Relaxed structures: amorphous Zn66In20Si14 oxide

A learned potential made each cell by melting and quenching, and DFT then relaxed it at 0 K.

A cell of the glass, with its volume free (In10O57Si6Zn30), relaxed in r2SCAN+rVV10:
103
Lattice="10.8591 0 0 0 10.8591 0 0 0 10.8591" pbc="T T T"
Zn 3.229 0.268 0.177
O 5.099 4.298 0.194
Zn 9.924 7.8 0.237
O 10.174 0.297 0.309
O 9.797 3.477 0.343
In 5.754 2.262 0.448
Si 8.293 4.098 0.384
O 3.229 6.292 0.585
O 0.881 8.496 0.604
O 8.111 5.685 0.735
In 8.073 10.307 0.73
O 5.741 7.511 0.86
O 3.655 9.304 1.141
O 7.461 3.251 1.543
Zn 5.02 5.746 1.473
O 2.253 1.276 1.603
O 1.241 4.559 1.563
Si 5.084 8.734 1.734
O 6.103 9.974 1.679
O 8.773 8.307 1.773
Zn 0.239 0.924 1.919
Zn 2.557 3.17 1.851
Zn 2.354 5.961 2.338
O 5.088 1.886 2.438
Zn 1.28 8.853 2.478
In 8.09 6.541 2.672
O 8.151 0.264 2.783
Zn 8.471 2.181 2.932
Zn 10.714 4.241 2.852
O 10.366 2.358 3.04
O 3.61 4.434 2.977
O 10.816 10.192 2.975
O 6.215 5.666 3.14
O 4.787 8.147 3.249
Zn 6.318 0.261 3.293
Zn 9.089 9.434 3.346
In 3.386 0.733 3.387
O 9.82 5.814 3.388
In 5.623 3.668 3.504
O 1.777 7.237 3.634
O 2.335 9.899 3.942
O 7.315 2.756 4.438
O 7.801 7.926 4.401
O 2.306 2.105 4.509
Zn 5.891 7.166 4.517
Zn 3.288 8.359 4.514
O 4.994 0.142 4.601
O 0.804 4.393 4.731
Zn 0.571 10.078 4.836
Zn 0.106 2.456 4.908
In 0.21 6.403 4.984
O 10.157 8.561 5.068
In 2.806 4.085 5.154
O 4.808 3.444 5.453
Si 8.761 7.985 5.755
Zn 5.185 1.517 5.915
O 0.448 0.689 5.986
O 9.324 2.493 6.066
Si 7.734 2.772 6.055
O 3.469 5.859 6.075
O 5.962 6.801 6.313
Zn 2.165 1.34 6.35
O 9.301 6.59 6.43
O 3.381 8.478 6.508
O 7.382 4.213 6.741
Zn 5.416 4.99 6.652
O 1.239 6.928 6.76
O 6.865 1.617 6.855
O 8.081 8.929 6.861
Si 2.844 6.997 7.039
O 3.796 0.986 7.232
O 2.106 3.177 7.209
Zn 10.044 1.163 7.313
Zn 6.459 8.012 7.675
O 10.653 4.553 7.807
In 8.709 5.216 8.038
In 3.874 9.932 7.965
Si 0.919 3.515 8.314
O 4.593 4.301 8.341
Zn 0.168 7.117 8.313
Zn 9.103 9.429 8.421
Zn 3.796 2.558 8.482
O 0.095 9.015 8.547
O 5.821 9.674 8.454
Zn 6.93 0.479 8.556
O 8.876 0.488 8.581
O 3.11 6.946 8.669
O 0.249 2.096 8.765
O 7.077 6.42 8.824
Zn 6.101 4.793 9.401
O 1.742 4.148 9.593
O 2.546 9.955 9.585
O 7.8 3.867 9.686
Zn 3.434 5.103 9.805
O 10.246 6.325 9.86
Zn 9.527 1.778 10.017
O 4.224 1.574 10.078
O 8.378 8.818 10.13
Zn 0.485 10.077 10.066
O 7.216 1.044 10.497
Zn 7.275 7.293 10.532
In 2.685 8.039 10.511
Zn 0.316 4.867 10.747

A cell of the glass, with its volume free (In8O56Si7Zn30), relaxed in r2SCAN+rVV10:
101
Lattice="10.7029 0 0 0 10.7029 0 0 0 10.7029" pbc="T T T"
Zn 2.033 7.096 0.049
O 3.234 0.206 0.333
O 8.396 0.356 0.403
O 0.016 6.393 0.373
O 5.631 3.039 0.478
In 4.209 4.519 0.519
Zn 0.304 9.549 0.84
In 9.67 1.98 0.892
Zn 7.807 5.133 0.887
Zn 5.947 7.888 0.97
O 2.748 2.999 1.062
O 2.74 5.713 1.218
O 1.729 8.405 1.367
O 8.298 3.375 1.617
O 6.127 5.834 1.66
Zn 3.764 1.5 1.763
Si 10.349 6.739 1.908
Zn 3.129 9.537 1.863
O 10.47 0.333 2.038
Zn 8.597 9.983 2.116
In 6.594 2.438 2.243
O 9.886 8.278 2.185
Zn 1.653 4.294 2.315
O 0.063 3.056 2.42
O 8.959 5.882 2.374
O 4.455 8.225 2.382
O 7.211 8.658 2.467
Zn 3.182 6.77 2.78
O 0.735 6.11 2.939
O 7.612 0.794 3.103
O 2.877 0.273 3.15
In 1.116 1.348 3.278
O 4.893 1.983 3.271
O 4.377 5.03 3.324
Si 5.933 5.466 3.277
Zn 8.331 7.485 3.535
In 9.255 4.037 3.554
O 6.898 4.186 3.732
Zn 5.776 8.679 3.709
O 2.047 3.171 4.088
O 6.392 6.702 4.274
Zn 3.935 3.317 4.386
Zn 4.305 0.531 4.524
Zn 0.793 7.343 4.556
Si 7.832 0.95 4.716
O 2.673 6.866 4.657
O 8.596 2.39 4.936
O 9.591 7.344 5.024
O 5.027 9.544 5.213
O 0.699 0.963 5.31
O 10.263 4.546 5.316
O 8.229 10.223 5.341
O 1.718 9.145 5.372
O 6.438 1.265 5.591
Zn 3.51 8.367 5.658
Zn 3.415 5.541 5.787
In 0.895 3.079 5.942
O 4.885 4.194 5.874
In 6.8 3.36 5.958
O 3.683 1.539 6.074
Si 1.066 10.355 6.214
Zn 6.277 6.57 6.308
Zn 9.005 8.674 6.295
Zn 9.408 5.854 6.419
O 7.59 5.135 6.818
O 4.426 6.987 6.817
In 6.417 10.14 6.82
O 2.348 4.272 6.867
O 10.487 9.724 7.007
O 7.188 8.184 7.061
O 2.027 0.084 7.486
Si 3.486 0.823 7.493
O 10.458 2.108 7.581
Zn 4.218 3.684 7.699
O 4.592 10.38 7.905
O 9.651 7.121 7.968
O 6.145 3.022 8.061
Zn 9.863 0.288 8.425
Zn 1.957 5.248 8.488
Zn 0.452 8.356 8.539
O 7.855 10.676 8.459
O 3.547 1.959 8.698
Zn 7.452 4.247 8.722
O 0.194 4.495 8.726
Zn 4.103 6.991 8.694
O 1.97 7.173 8.806
Zn 7.808 7.571 8.823
Si 10.332 2.988 8.934
O 3.868 5.001 9.183
O 8.838 3.055 9.547
Zn 9.805 5.9 9.514
Zn 5.607 1.96 9.55
O 10.604 9.745 9.71
O 7.831 5.796 9.794
Zn 4.366 9.816 9.894
Si 7.43 10.332 10.022
O 0.442 2.14 10.09
O 4.573 7.956 10.226
O 5.946 0.247 10.304
Zn 2.303 1.753 10.256
O 7.364 8.723 10.286

A cell of the glass, with its volume free (In10O57Si6Zn30), relaxed in r2SCAN+rVV10:
103
Lattice="10.8702 0 0 0 10.8702 0 0 0 10.8702" pbc="T T T"
O 9.756 9.842 0.016
O 4.853 10.457 0.092
Zn 7.674 2.317 0.293
In 0.755 8.921 0.262
Zn 8.558 5.484 0.46
O 1.3 0.134 0.643
O 6.491 5.979 0.582
In 5.331 4.136 0.973
Zn 8.463 10.588 1.322
O 9.337 1.59 1.388
O 2.823 8.429 1.352
O 0.945 3.155 1.483
In 4.689 0.954 1.736
O 6.335 2.422 1.735
O 3.592 2.756 1.708
O 1.931 5.771 1.965
Zn 9.835 3.303 2.148
O 9.546 5.216 2.093
Zn 6.852 6.879 2.155
O 0.157 8.279 2.327
In 1.255 1.309 2.39
Zn 3.48 6.916 2.391
Zn 0.218 6.323 2.58
O 4.544 5.321 2.746
O 3.015 0.219 2.921
In 2.439 4.016 2.978
In 1.867 9.309 3.081
O 8.35 10.17 3.109
O 6.989 5.09 3.158
O 5.641 0.462 3.546
Zn 9.465 8.545 3.534
Zn 6.861 2.05 3.637
O 7.54 7.77 3.585
O 0.218 10.805 3.563
O 8.798 2.639 3.921
Zn 8.642 5.669 3.911
Zn 9.279 0.736 4.045
Si 5.607 4.94 3.973
O 3.2 7.78 4.145
O 1.157 2.647 4.188
O 5.529 3.359 4.4
O 10.351 6.495 4.432
In 6.793 9.684 4.53
Zn 3.964 0.455 4.665
O 2.983 4.516 4.912
O 5.375 5.868 5.297
O 2.259 9.791 5.322
O 7.632 0.564 5.433
O 9.764 9.245 5.437
O 4.828 9.606 5.39
Si 3.482 8.728 5.484
Zn 0.456 10.305 5.491
Zn 8.513 3.169 5.723
Si 1.439 2.264 5.752
O 8.26 5.123 5.83
Zn 3.292 6.132 5.768
O 3.012 1.728 5.868
In 4.33 3.387 6.131
O 0.332 1.169 6.259
O 7.436 8.383 6.315
In 10.214 5.904 6.405
Zn 6.848 6.499 6.435
O 1.194 3.491 6.818
O 3.365 7.761 6.767
Si 8.93 8.86 6.781
Zn 6.922 1.086 7.115
O 5.859 2.837 7.337
O 1.305 6.061 7.312
O 8.51 2.385 7.477
O 9.698 7.63 7.531
Zn 9.869 0.983 7.737
O 3.46 4.651 7.661
Si 1.828 4.596 7.85
O 8.956 10.091 7.873
O 9.642 4.903 8.201
O 6.392 5.825 8.286
Zn 2.202 7.748 8.412
In 7.557 4.017 8.533
O 5.827 0.408 8.578
Zn 4.919 2.185 9.001
Zn 4.564 5.561 9.056
O 0.116 1.572 9.191
Zn 10.153 6.494 9.219
Zn 10.447 3.461 9.35
O 1.366 4.328 9.382
O 2.031 9.494 9.361
Zn 1.969 0.525 9.516
O 3.17 1.934 9.589
O 3.71 7.23 9.644
Zn 8.661 9.035 9.582
O 6.651 8.961 9.68
Zn 6.705 7.045 9.785
Si 6.166 10.485 9.943
O 6.178 3.289 10.019
O 0.858 7.11 10.083
O 8.659 7.126 10.26
O 8.803 3.767 10.409
Zn 3.676 8.959 10.506
O 7.351 0.385 10.744
O 3.739 4.754 10.668
Zn 2.432 3.201 10.833
Zn 2.323 6.082 10.827
Zn 10.419 0.876 10.85

A cell of the glass, with its volume free (In8O53Si6Zn29), relaxed in r2SCAN+rVV10:
96
Lattice="10.5495 0 0 0 10.5495 0 0 0 10.5495" pbc="T T T"
Zn 4.698 0.905 0.031
Zn 5.615 8.222 0.209
O 7.648 5.371 0.341
O 9.881 3.657 0.382
O 6.235 10.161 0.422
Zn 2.513 6.843 0.496
O 9.14 8.554 0.539
Zn 7.792 3.327 0.832
O 0.21 0.318 0.898
O 8.16 1.332 1.136
Si 0.466 4.581 1.105
Zn 3.408 3.242 1.37
O 3.463 1.304 1.462
In 8.529 6.877 1.537
Zn 6.066 5.276 1.567
Si 6.974 0.381 1.712
O 6.336 7.232 1.783
Zn 1.775 0.557 1.881
O 1.583 3.764 1.948
O 10.281 5.666 2.101
O 1.481 9.078 2.176
Zn 9.963 9.584 2.195
O 4.724 4.225 2.441
O 3.024 6.921 2.386
O 5.898 1.296 2.503
O 7.557 4.145 2.707
O 7.335 9.677 2.709
Si 2.572 8.349 3.096
Zn 4.042 0.864 3.342
O 9.357 7.904 3.263
O 3.88 9.327 3.3
In 5.693 8.348 3.418
Zn 3.71 5.476 3.61
O 2.048 1.231 3.75
Zn 0.369 6.826 3.727
In 6.179 2.995 3.753
Zn 1.429 3.125 3.836
O 9.662 0.158 3.889
Zn 9.025 4.598 3.904
O 10.028 2.862 4.057
O 5.193 6.583 4.45
O 1.883 7.872 4.497
In 8.368 9.204 4.575
Si 9.321 1.551 4.69
O 7.707 1.756 4.837
O 2.631 4.366 4.765
O 4.818 1.77 4.942
O 10.427 5.464 4.984
O 7.79 5.978 5.069
O 6.33 9.263 5.21
Zn 1.703 0.61 5.46
O 5.751 4.28 5.455
Si 6.221 5.838 5.512
Zn 6.234 0.736 5.767
O 9.981 1.239 6.172
In 3.942 3.32 6.239
Zn 1.518 5.226 6.257
In 9.373 6.577 6.443
Zn 2.176 8.232 6.425
O 8.951 8.625 6.439
O 2.282 2.1 6.643
O 1.494 9.997 6.943
O 6.112 6.515 6.993
O 0.87 6.961 7.057
Zn 0.357 2.52 7.225
In 5.911 8.693 7.249
Zn 10.088 10 7.189
O 3.883 8.098 7.351
O 6.606 0.109 7.535
O 3.09 4.884 7.508
O 0.328 4.351 7.737
O 5.15 2.756 7.93
Zn 2.421 0.924 8.246
Zn 4.264 6.263 8.208
Zn 6.831 1.732 8.465
O 9.018 6.182 8.489
O 8.423 2.626 8.936
Zn 1.945 3.917 8.935
Zn 9.269 4.306 8.907
Zn 0.466 6.587 8.906
O 9.52 10.31 8.999
O 1.037 2.046 9.066
Zn 7.13 6.165 9.083
O 6.716 8.097 9.121
Zn 3.166 8.811 9.086
O 3.761 0.036 9.181
O 5.526 5.077 9.269
Si 5.029 3.548 9.359
Zn 7.992 9.382 9.661
O 1.48 8.032 9.763
O 3.528 3.508 9.997
In 9.827 1.589 10.138
O 4.087 7.328 10.059
Zn 0.236 9.323 10.216
O 5.955 2.599 10.35
O 1.248 5.385 10.426

A cell of the glass, with its volume free (In8O55Si7Zn29), relaxed in r2SCAN+rVV10:
99
Lattice="10.8474 0 0 0 10.8474 0 0 0 10.8474" pbc="T T T"
O 1.365 5.187 0.008
O 6.826 10.585 0.157
O 4.296 3.929 0.302
O 4.242 0.399 0.405
O 8.288 7.885 0.447
Zn 3.766 2.196 0.584
O 10.577 2.705 0.571
Zn 7.952 1.124 0.791
Si 9.874 8.092 0.761
In 0.376 0.68 0.938
In 3.219 9.378 0.875
O 6.505 5.322 1.105
O 10.271 9.604 1.128
O 5.012 8.401 1.158
Si 7.821 4.398 1.305
O 7.294 2.853 1.442
Zn 6.831 8.887 1.357
O 2.093 2.069 1.547
Zn 1.065 3.709 1.483
Zn 1.523 6.328 1.566
O 10.498 7.072 1.842
O 9.371 0.987 2.119
Zn 5.006 4.333 2.099
O 2.507 7.815 2.112
O 1.853 10.415 2.132
Zn 4.481 7.276 2.556
O 8.733 4.58 2.656
O 1.105 4.929 2.928
O 7.715 9.191 3.01
Zn 9.339 10.115 2.999
Zn 8.656 2.572 3.073
O 4.085 5.559 3.237
Zn 10.128 5.766 3.328
In 2.709 1.11 3.399
O 4.373 2.89 3.412
In 1.422 8.761 3.64
O 4.68 0.496 4.085
Zn 2.596 4.333 4.059
O 6.908 2.134 4.234
O 5.217 8.018 4.295
Si 5.293 1.979 4.441
O 10.565 9.67 4.433
O 1.539 2.476 4.49
Zn 7.042 8.444 4.58
O 9.683 2.167 4.717
O 10.301 6.767 4.923
O 2.343 10.413 4.852
O 2.651 7.736 5.046
Zn 4.27 6.363 5.079
In 4.165 9.488 5.332
Si 0.235 2.508 5.479
Zn 8.062 1.768 5.657
Zn 9.788 8.422 5.81
O 3.154 4.817 5.856
O 4.988 2.374 6.04
Zn 0.808 10.512 6.007
O 0.14 3.983 6.113
O 7.949 8.472 6.217
Zn 10.235 5.733 6.486
O 5.658 5.943 6.461
O 5.597 10.275 6.598
O 0.411 1.409 6.724
Zn 1.811 7.565 6.747
Zn 1.761 4.359 7.147
O 0.444 8.979 7.145
In 4.633 4.167 7.229
Zn 7.385 10.05 7.195
Zn 4.75 0.971 7.361
O 8.068 1.15 7.356
O 3.56 8.404 7.508
Zn 7.26 5.667 7.555
O 1.066 6.097 7.697
O 3.03 0.142 7.96
O 9.072 6.201 8.023
Zn 4.907 7.1 7.988
Zn 1.626 1.545 8.4
O 2.711 3.147 8.365
O 6.451 4.051 8.408
Zn 9.551 0.663 8.584
Zn 7.154 2.342 8.631
Si 3.429 9.567 8.643
O 8.733 9.752 8.635
O 10.454 3.733 8.941
O 4.122 5.529 8.857
O 6.489 6.864 9.071
Zn 0.423 9.33 9.068
O 5.59 1.299 9.151
In 8.239 7.883 9.164
In 10.78 5.768 9.391
O 4.903 9.623 9.376
O 0.412 0.457 9.57
O 2.351 9.148 9.799
O 8.639 1.973 9.891
Zn 2.875 4.502 9.872
Zn 5.731 5.201 10.078
O 10.512 7.763 10.081
Si 5.47 0.074 10.206
Si 9.644 3.23 10.22
O 8.789 4.534 10.796

A cell of the glass, with its volume free (In10O57Si6Zn30), relaxed in r2SCAN+rVV10:
103
Lattice="11.0387 0 0 0 11.0387 0 0 0 11.0387" pbc="T T T"
O 10.504 4.902 0.09
In 0.192 0.603 0.246
O 5.873 6.322 0.272
O 3.165 7.441 0.335
Zn 10.26 7.004 0.383
O 1.745 10.308 0.421
Zn 7.385 2.384 0.528
In 8.489 10.005 0.529
Zn 5.035 8.144 0.613
O 3.901 1.686 0.651
O 0.969 2.412 0.91
Zn 3.502 10.886 0.976
Zn 1.681 8.586 1.235
O 5.861 3.158 1.491
Zn 2.349 5.965 1.458
O 8.994 2.323 1.612
O 0.618 7.052 1.624
O 9.23 8.301 1.587
In 9.642 4.222 1.845
Zn 6.368 5.023 1.793
O 10.217 10.777 1.787
Si 4.539 2.368 2.002
O 7.543 10.929 2.208
O 8.139 5.461 2.425
Zn 7.868 7.298 2.383
O 3.884 9.575 2.445
Zn 1.56 3.044 2.563
O 6.142 8.03 2.633
O 3.463 3.378 2.677
O 4.871 1.118 3
Zn 10.394 9.089 3.023
In 5.901 10.105 2.966
In 9.079 0.952 3.151
O 0.16 4.432 3.216
O 2.451 6.14 3.324
O 1.46 9.123 3.359
O 5.46 5.125 3.622
Zn 0.558 6.398 3.551
Si 3.026 9.238 3.82
Zn 3.508 4.854 4.081
Zn 5.334 6.962 4.091
O 1.403 2.053 4.273
O 10.288 7.58 4.424
O 10.051 10.552 4.43
O 9.273 2.462 4.649
O 3.831 8.119 4.687
In 1.018 0.089 4.796
Zn 10.942 3.34 4.826
O 3.005 10.576 4.766
Zn 4.603 0.855 4.91
Zn 5.711 3.78 5.038
O 5.911 10.2 5.001
O 6.286 1.956 5.536
Zn 2.488 2.644 5.805
O 3.883 4.015 5.802
Si 10.03 7.4 6.022
O 6.002 7.065 6.092
Zn 5.026 8.77 6.111
O 7.056 4.582 6.207
In 8.1 2.683 6.292
O 1.045 3.964 6.256
O 8.622 6.654 6.281
Zn 9.767 10.55 6.395
Zn 6.577 0.132 6.506
O 0.188 6.425 6.519
O 3.675 1.294 6.597
O 0.313 0.627 6.672
Si 7.162 6.121 6.736
O 10.05 8.731 6.971
O 8.308 0.545 7.143
Si 0.892 5.205 7.3
O 5.064 10.123 7.479
Zn 3.584 4.218 7.718
Si 4.032 0.32 7.862
O 2.316 5.698 7.937
Zn 1.251 1.269 8.169
O 8.358 3.116 8.304
O 7.123 5.977 8.385
O 11.015 4.703 8.543
O 2.622 10.859 8.486
O 2.363 2.797 8.78
O 5.01 1.099 8.921
Zn 6.664 3.942 9.013
Zn 10.354 8.628 8.961
In 8.958 1.129 9.061
O 4.81 4.064 9.205
In 9.167 4.964 9.448
O 10.888 1.795 9.538
O 1.085 8.167 9.57
Zn 2.112 6.606 9.733
O 9.234 7.096 9.793
Zn 2.551 9.431 9.798
Zn 3.929 2.388 9.903
O 9.833 10.32 9.9
Zn 5.925 10.629 9.95
Zn 7.224 7.194 9.985
In 0.968 3.609 10.228
O 7.471 0.761 10.481
Zn 4.431 5.333 10.631
O 6.896 8.972 10.621
O 7.685 4.141 10.675
O 4.357 9.766 10.66
O 2.531 4.946 10.845
